Relaxed structures from a DFT study of an N vacancy near the interface of Si3N4 on the polar faces of GaN

They can include metastable forms and reference structures, such as a clean host or a free molecule. Learned potentials proposed many of the starting structures, and made any amorphous part.

A reaction's end (Ga75H22N145Si50, charge +2), relaxed in HSE06:
292
Lattice="11.4786 0 0 -0.4415 11.4701 0 -0.2932 -0.2245 23.9293" pbc="T T T"
H 7.187 10.402 0.003
N 10.083 1.233 0.379
N 0.061 6.604 0.531
N 6.67 2.059 0.63
N 0.781 3.5 0.719
N 9.186 4.424 0.655
N 1.694 0.476 0.757
N 6.211 5.061 0.805
N 3.098 5.783 0.83
N 2.163 8.85 0.826
N 10.548 9.666 0.761
N 4.279 11.044 0.789
N 4.053 2.697 0.9
N 8.339 7.424 0.915
N 5.275 8.106 0.897
N 7.38 10.477 0.99
Ga 8.661 2.53 1.141
Ga 0.375 1.661 1.334
Ga 2.67 4.045 1.311
Ga 10.174 7.866 1.346
Ga 9.212 10.968 1.31
Ga 3.374 0.927 1.438
Ga 10.987 4.861 1.397
Ga 4.774 6.306 1.419
Ga 1.808 7.013 1.366
Ga 0.859 10.213 1.354
Ga 6.447 0.279 1.468
Ga 7.911 5.646 1.488
Ga 3.9 9.314 1.528
Ga 7.003 8.66 1.551
Ga 5.713 3.4 1.71
N 8.728 2.5 3.153
N 0.335 1.741 3.291
N 2.583 3.988 3.305
N 10.975 4.816 3.298
N 1.702 7.083 3.335
N 10.127 7.856 3.297
N 0.821 10.139 3.323
N 9.21 10.942 3.273
N 6.518 0.236 3.385
N 3.461 0.954 3.389
N 7.898 5.58 3.391
N 4.826 6.327 3.383
N 3.907 9.369 3.428
N 5.686 3.307 3.545
N 7.005 8.632 3.45
Ga 1.672 0.454 3.987
Ga 10.069 1.246 3.951
Ga 7.02 1.991 4.036
Ga 3.869 2.736 4.047
Ga 0.826 3.506 3.961
Ga 9.21 4.264 3.953
Ga 3.029 5.788 3.961
Ga -0.043 6.596 4.005
Ga 8.372 7.37 4.027
Ga 2.113 8.862 4.021
Ga 10.541 9.66 3.965
Ga 7.448 10.441 4.008
Ga 6.133 5.109 4.103
Ga 5.232 8.096 4.071
Ga 4.323 11.167 4.066
N 1.683 0.46 5.946
N 10.083 1.234 5.911
N 0.817 3.51 5.914
N 9.215 4.265 5.899
N 3.025 5.798 5.925
N -0.067 6.579 5.942
N 10.529 9.655 5.917
N 7.447 10.422 5.947
N 7.013 1.984 5.963
N 3.896 2.745 5.98
N 6.125 5.056 6.008
N 8.349 7.355 5.955
N 5.228 8.101 5.993
N 2.124 8.875 5.96
N 4.341 11.166 5.996
Ga 6.555 0.202 6.623
Ga 3.44 0.968 6.631
Ga 0.375 1.736 6.606
Ga 8.772 2.496 6.601
Ga 5.669 3.253 6.606
Ga 2.573 4.027 6.606
Ga 10.984 4.783 6.573
Ga 7.905 5.561 6.579
Ga 4.774 6.311 6.62
Ga 1.713 7.079 6.585
Ga 10.111 7.884 6.599
Ga 7.005 8.629 6.587
Ga 3.889 9.373 6.615
Ga 0.806 10.153 6.62
Ga 9.214 10.918 6.599
N 8.762 2.495 8.539
N 5.667 3.235 8.546
N 10.993 4.785 8.523
N 7.89 5.563 8.505
N 1.718 7.083 8.524
N 10.113 7.903 8.542
N 6.998 8.626 8.522
N 3.891 9.355 8.549
N 6.546 0.19 8.569
N 3.445 0.964 8.576
N 0.386 1.726 8.576
N 2.576 4.017 8.554
N 4.784 6.289 8.555
N 0.816 10.147 8.583
N 9.214 10.909 8.556
Ga 9.212 4.297 9.134
Ga -0.053 6.596 9.133
Ga 8.339 7.355 9.125
Ga 5.234 8.082 9.149
Ga 10.089 1.224 9.194
Ga 6.993 1.976 9.195
Ga 3.896 2.748 9.221
Ga 0.832 3.51 9.236
Ga 6.131 5.017 9.159
Ga 3.01 5.797 9.207
Ga 2.132 8.854 9.218
Ga 7.446 10.394 9.195
Ga 4.315 11.137 9.186
Ga 1.705 0.441 9.278
Ga 10.546 9.678 9.279
N 8.345 7.371 11.037
N 10.066 1.235 11.132
N 9.203 4.33 11.053
N 6.144 4.975 11.108
N 3.004 5.793 11.15
N -0.06 6.626 11.052
N 5.246 8.037 11.083
N 4.279 11.083 11.118
N 6.994 1.952 11.159
N 3.898 2.75 11.173
N 0.83 3.52 11.231
N 2.144 8.825 11.174
N 7.43 10.386 11.161
N 1.719 0.422 11.257
N 10.554 9.735 11.311
Ga 10.964 4.859 11.649
Ga 6.476 0.147 11.722
Ga 8.775 2.554 11.698
Ga 7.874 5.613 11.712
Ga 4.799 6.238 11.708
Ga 10.092 7.889 11.729
Ga 6.998 8.577 11.709
Ga 3.929 9.27 11.749
Ga 0.355 1.704 11.844
Ga 5.669 3.209 11.776
Ga 1.674 7.045 11.813
Ga 3.492 0.955 11.861
Ga 2.606 4.042 11.925
Ga 9.129 10.992 11.86
Ga 0.928 10.098 11.997
H 0.22 1.504 13.39
H 3.761 1.11 13.452
N 6.102 -0.013 13.558
N 8.943 2.934 13.552
N 10.799 5.183 13.583
N 8.086 5.756 13.627
N 5.014 6.07 13.607
N 9.994 7.801 13.628
N 6.978 8.258 13.6
N 1.399 7.12 13.737
N 4.055 8.654 13.745
N 2.957 4.242 13.81
N 9.019 -0.015 13.941
N 5.577 3.108 13.881
H -0.01 4.522 14
N 1.575 9.808 13.961
H 6.548 3.357 14.101
Si 9.155 4.556 14.072
Si 8.398 7.395 14.141
H 4.268 9.589 14.123
Si 5.489 7.58 14.191
Si -0.219 6.819 14.252
H 0.455 2.645 14.446
Si 4.558 4.619 14.364
Si 2.382 8.324 14.479
H 9.318 10.959 14.481
Si 5.599 1.315 14.582
Si 6.956 11.161 14.627
Si 8.831 1.698 14.711
N 0.56 3.376 15.153
N 7.254 1.353 15.297
Si 2.182 3.878 15.275
Si 0.916 10.593 15.254
N 1.536 0.797 15.547
N 9.212 4.313 15.741
N 10.688 10.638 15.669
N 4.656 0.444 15.921
N 10.099 1.821 15.908
N 3.365 2.717 15.885
N 5.683 7.618 15.905
N 8.466 7.832 15.853
N 6.587 10.15 15.935
N -0.382 6.765 16.006
N 4.705 4.804 16.105
Si 10.619 3.444 16.155
N 2.798 8.027 16.179
Si -0.096 0.795 16.265
Si 3.034 1.156 16.321
H 9.059 5.107 16.345
N 1.956 5.223 16.41
Si 7.029 8.556 16.424
Si 9.813 7.565 16.874
Si 4.371 7.902 16.901
N 1.301 10.027 16.904
Si 5.262 10.836 16.912
Si 4.54 3.319 16.997
H 6.396 2.012 17.082
Si 0.501 5.733 17.139
Si 3.443 5.362 17.21
Si -0.353 10.184 17.281
N 4.248 9.549 17.543
N 11.076 4.189 17.605
Si 2.516 9.15 17.598
N 5.684 2.33 17.747
H 6.802 6.055 17.846
N 10.321 8.892 17.916
N -0.143 0.302 18
N 2.631 1.313 17.999
N 9.413 6.421 18.079
N 4.051 6.67 18.109
N 7.065 8.722 18.146
N 6.822 0.082 18.183
N 3.509 3.978 18.236
H 2.007 0.598 18.342
H 8.739 2.152 18.515
N 0.619 6.723 18.585
Si 7.939 6.002 18.779
Si 7.34 10.311 18.855
Si 2.736 2.695 18.995
Si 10.042 3.878 19.009
N 9.597 2.192 19.06
Si 5.91 1.243 19.158
Si 10.278 0.651 19.336
N 8.354 4.429 19.306
Si 10.58 6.49 19.356
N 2.111 8.846 19.352
N 8.949 10.625 19.446
Si 10.113 9.275 19.6
Si 6.486 8.087 19.707
Si 4.271 6.236 19.816
Si 1.615 7.252 19.926
N 4.947 -0.067 19.995
N 1.337 2.991 20.054
N 10.933 4.941 20.058
N 3.82 2.318 20.247
N 5.425 4.879 20.215
N 7.516 6.851 20.248
N 2.554 5.823 20.276
N 9.929 7.757 20.305
N 4.883 7.88 20.273
N 6.611 9.721 20.305
N 6.453 2.448 20.379
Si 7.131 4.051 20.412
Si 1.127 4.655 20.587
N -0.026 9.894 20.558
Si 1.713 10.051 20.613
N 2.135 0.345 20.718
Si 4.967 3.335 20.826
Si 4.768 9.694 20.787
Si 3.801 0.764 20.918
Si 0.963 1.548 20.925
N 10.869 0.915 21.071
H -0.423 10.654 21.112
Si 8.722 7.372 21.449
H 0.145 8.163 21.501
N 0.726 7.327 21.553
N 3.127 9.861 21.694
H 7.507 0.867 21.793
Si 7.238 10.027 21.903
N 8.282 0.256 22.069
N 7.424 4.378 22.135
N 0.782 4.74 22.302
N 8.24 8.738 22.312
N 9.598 6.04 22.355
N 5.528 9.994 22.413
Si 9.69 1.225 22.451
H 1.079 2.139 22.465
N 9.997 3.017 22.456
N 4.879 3.537 22.525
N 4.307 0.866 22.552
Si -0.123 6.21 22.647
H 5.515 6.167 22.585
Si 8.972 4.454 22.814
Si 0.146 3.347 22.979
Si 5.93 4.808 22.968
Si 4.08 10.69 22.978
Si 4.835 2.145 23.491
H 1.952 8.617 23.738
H 10.168 9.411 23.673
H 7.996 7.358 23.834
H 5.009 7.948 23.809

A reaction's end (Ga75H22N145Si50, charge +2), relaxed in HSE06:
292
Lattice="11.4786 0 0 -0.4415 11.4701 0 -0.2932 -0.2245 23.9293" pbc="T T T"
N 10.098 1.223 0.372
N 0.07 6.596 0.523
N 6.687 2.06 0.625
N 9.197 4.42 0.649
N 0.809 3.471 0.656
N 10.561 9.657 0.749
N 1.72 0.46 0.789
N 6.221 5.061 0.798
N 3.113 5.774 0.823
N 2.18 8.842 0.81
N 4.289 11.04 0.791
N 4.07 2.692 0.899
N 8.345 7.42 0.905
N 5.285 8.1 0.889
N 7.391 10.467 0.981
Ga 8.676 2.534 1.118
Ga 0.321 1.719 1.325
Ga 2.664 4.035 1.276
Ga 11.021 4.83 1.34
Ga 1.814 6.992 1.347
Ga 10.181 7.838 1.328
Ga 9.217 10.966 1.296
Ga 4.786 6.298 1.411
Ga 0.852 10.12 1.387
Ga 6.475 0.277 1.456
Ga 3.475 0.94 1.479
Ga 7.927 5.637 1.476
Ga 7.014 8.652 1.544
Ga 3.92 9.302 1.521
Ga 5.735 3.407 1.703
N 8.741 2.492 3.142
N 0.356 1.72 3.261
N 2.592 3.98 3.285
N 10.992 4.801 3.264
N 1.711 7.081 3.32
N 10.137 7.85 3.283
N 0.833 10.143 3.312
N 9.22 10.933 3.261
N 6.526 0.232 3.375
N 3.461 0.945 3.39
N 7.908 5.575 3.382
N 4.835 6.322 3.376
N 7.013 8.627 3.443
N 3.915 9.364 3.42
N 5.695 3.301 3.537
Ga 10.075 1.238 3.939
Ga 0.837 3.505 3.945
Ga 9.227 4.259 3.934
Ga 3.038 5.781 3.946
Ga 1.678 0.45 4.006
Ga 7.034 1.989 4.029
Ga 3.879 2.744 4.043
Ga -0.036 6.58 3.984
Ga 8.38 7.363 4.018
Ga 2.128 8.848 4.019
Ga 10.539 9.649 3.96
Ga 7.456 10.434 4.001
Ga 6.145 5.106 4.096
Ga 5.243 8.088 4.066
Ga 4.34 11.155 4.067
N 1.689 0.455 5.944
N 10.093 1.23 5.897
N 0.823 3.501 5.897
N 9.223 4.261 5.884
N 3.031 5.793 5.911
N -0.06 6.572 5.923
N 8.355 7.352 5.946
N 10.537 9.651 5.905
N 7.454 10.419 5.938
N 7.021 1.98 5.954
N 3.902 2.741 5.971
N 6.132 5.052 6
N 5.233 8.098 5.986
N 2.129 8.872 5.95
N 4.347 11.163 5.99
Ga 6.563 0.2 6.62
Ga 3.449 0.966 6.632
Ga 0.378 1.735 6.606
Ga 8.78 2.494 6.592
Ga 5.677 3.25 6.601
Ga 2.577 4.023 6.599
Ga 10.99 4.778 6.563
Ga 7.913 5.557 6.571
Ga 4.779 6.307 6.614
Ga 1.718 7.072 6.577
Ga 10.118 7.876 6.59
Ga 7.011 8.626 6.582
Ga 3.896 9.369 6.613
Ga 0.811 10.145 6.622
Ga 9.22 10.915 6.593
N 8.766 2.493 8.529
N 5.67 3.233 8.539
N 2.579 4.014 8.545
N 10.998 4.783 8.511
N 7.894 5.561 8.495
N 4.787 6.286 8.547
N 1.722 7.081 8.514
N 10.117 7.901 8.531
N 7.001 8.625 8.515
N 3.893 9.354 8.542
N 9.217 10.908 8.547
N 6.549 0.189 8.562
N 3.449 0.962 8.57
N 0.389 1.725 8.568
N 0.819 10.144 8.576
Ga 9.216 4.296 9.128
Ga -0.05 6.593 9.127
Ga 8.342 7.353 9.119
Ga 5.236 8.079 9.146
Ga 10.091 1.222 9.192
Ga 6.996 1.976 9.192
Ga 3.899 2.748 9.22
Ga 0.835 3.51 9.234
Ga 6.134 5.015 9.156
Ga 3.013 5.795 9.204
Ga 2.135 8.851 9.216
Ga 7.448 10.394 9.193
Ga 4.319 11.135 9.185
Ga 1.707 0.439 9.275
Ga 10.547 9.676 9.278
N 9.204 4.331 11.045
N -0.059 6.626 11.044
N 8.344 7.372 11.029
N 10.065 1.235 11.127
N 6.144 4.975 11.102
N 3.004 5.793 11.145
N 5.245 8.037 11.076
N 4.279 11.083 11.114
N 1.717 0.421 11.246
N 6.994 1.954 11.153
N 3.898 2.75 11.168
N 0.831 3.521 11.225
N 2.144 8.825 11.167
N 7.428 10.388 11.157
N 10.552 9.736 11.304
Ga 10.964 4.86 11.648
Ga 6.474 0.15 11.724
Ga 8.775 2.557 11.695
Ga 7.875 5.615 11.707
Ga 4.799 6.238 11.708
Ga 10.091 7.889 11.725
Ga 6.997 8.578 11.704
Ga 3.928 9.27 11.749
Ga 0.355 1.704 11.839
Ga 5.668 3.209 11.778
Ga 1.673 7.046 11.811
Ga 3.488 0.955 11.861
Ga 2.607 4.043 11.927
Ga 9.126 10.994 11.863
Ga 0.929 10.099 11.997
H 3.729 1.104 13.445
H 0.222 1.504 13.384
N 8.939 2.941 13.545
N 6.098 0.001 13.559
N 10.797 5.188 13.578
N 8.083 5.762 13.62
N 5.012 6.073 13.605
N 9.99 7.806 13.621
N 6.973 8.262 13.592
N 1.395 7.128 13.731
N 4.051 8.66 13.738
N 2.954 4.246 13.809
N 9.015 -0.008 13.936
N 5.573 3.113 13.88
H -0.013 4.528 14.001
N 1.57 9.816 13.95
H 6.543 3.363 14.1
Si 9.153 4.563 14.069
Si 8.394 7.401 14.138
H 4.265 9.594 14.119
Si -0.223 6.826 14.25
Si 5.485 7.586 14.189
H 0.454 2.651 14.449
Si 4.553 4.625 14.368
Si 2.377 8.332 14.477
H 9.316 10.969 14.481
Si 5.6 1.325 14.594
Si 6.954 11.17 14.628
Si 8.829 1.709 14.71
N 0.556 3.387 15.149
Si 0.91 10.601 15.246
N 7.254 1.363 15.299
Si 2.178 3.886 15.277
N 1.532 0.805 15.545
N 9.208 4.32 15.737
N 10.681 10.645 15.652
N 8.458 7.84 15.846
N 4.65 0.454 15.923
N 10.098 1.832 15.901
N 3.357 2.722 15.887
N 5.677 7.63 15.901
N 6.583 10.162 15.935
N -0.387 6.776 16.001
N 4.699 4.808 16.107
Si 10.617 3.455 16.156
N 2.794 8.039 16.173
Si -0.102 0.8 16.26
Si 3.023 1.162 16.334
H 9.051 5.112 16.342
N 1.953 5.236 16.405
Si 7.023 8.566 16.424
Si 9.805 7.574 16.869
Si 4.362 7.913 16.897
N 1.29 10.025 16.888
Si 5.255 10.845 16.915
Si 4.526 3.326 17.005
H 6.384 2.018 17.098
Si 0.5 5.749 17.138
Si 3.437 5.369 17.215
Si -0.363 10.189 17.268
N 4.241 9.559 17.54
N 11.075 4.21 17.6
Si 2.507 9.167 17.602
N 5.666 2.336 17.755
H 6.798 6.064 17.85
N 10.306 8.903 17.905
N -0.144 0.304 17.985
N 2.609 1.31 18.012
N 9.407 6.433 18.075
N 4.05 6.681 18.103
N 7.06 8.736 18.143
N 6.798 0.092 18.19
N 3.496 3.984 18.239
H 1.902 0.652 18.315
H 8.75 2.163 18.516
N 0.62 6.75 18.579
Si 7.937 6.008 18.781
Si 7.335 10.328 18.852
N 9.615 2.207 19.048
Si 2.703 2.703 19.004
Si 10.051 3.892 19.012
Si 5.88 1.25 19.168
Si 10.3 0.667 19.342
N 8.352 4.435 19.307
Si 10.58 6.511 19.349
N 2.106 8.882 19.358
N 8.943 10.645 19.433
Si 10.103 9.294 19.59
Si 6.484 8.1 19.703
Si 4.262 6.252 19.813
Si 1.613 7.283 19.929
N 4.914 -0.064 20.01
N 1.328 3.022 20.038
N 10.93 4.97 20.052
N 3.819 2.32 20.237
N 5.419 4.892 20.218
N 7.515 6.865 20.247
N 2.556 5.858 20.274
N 9.928 7.777 20.3
N 4.88 7.894 20.269
N 6.605 9.735 20.301
N 6.444 2.455 20.383
Si 7.129 4.054 20.411
N -0.039 9.928 20.538
Si 1.133 4.671 20.58
Si 1.692 10.105 20.622
Si 4.957 3.347 20.817
Si 4.755 9.697 20.782
N 2.094 0.395 20.855
Si 3.769 0.78 20.936
H -0.437 10.726 21.045
N 10.855 0.909 21.06
Si 0.94 1.682 21.14
Si 8.726 7.38 21.445
H 0.128 8.17 21.506
N 0.72 7.343 21.556
N 3.116 9.865 21.707
H 7.48 0.869 21.816
Si 7.241 10.035 21.894
N 8.264 0.264 22.078
N 7.421 4.391 22.133
N 0.775 4.738 22.29
N 8.243 8.748 22.314
Si 9.681 1.25 22.392
N 9.965 3.019 22.445
N 9.594 6.045 22.355
N 5.531 9.987 22.415
N 4.876 3.545 22.524
N 4.314 0.868 22.567
Si -0.121 6.19 22.626
H 5.503 6.179 22.592
Si 0.24 3.213 22.841
Si 8.982 4.442 22.797
Si 5.932 4.818 22.954
Si 4.093 10.69 22.968
Si 4.857 2.152 23.481
H 1.503 0.248 23.702
H 1.962 8.604 23.72
H 10.177 9.396 23.66
H 8.001 7.352 23.823
H 5.021 7.944 23.801
H 6.907 10.158 23.924
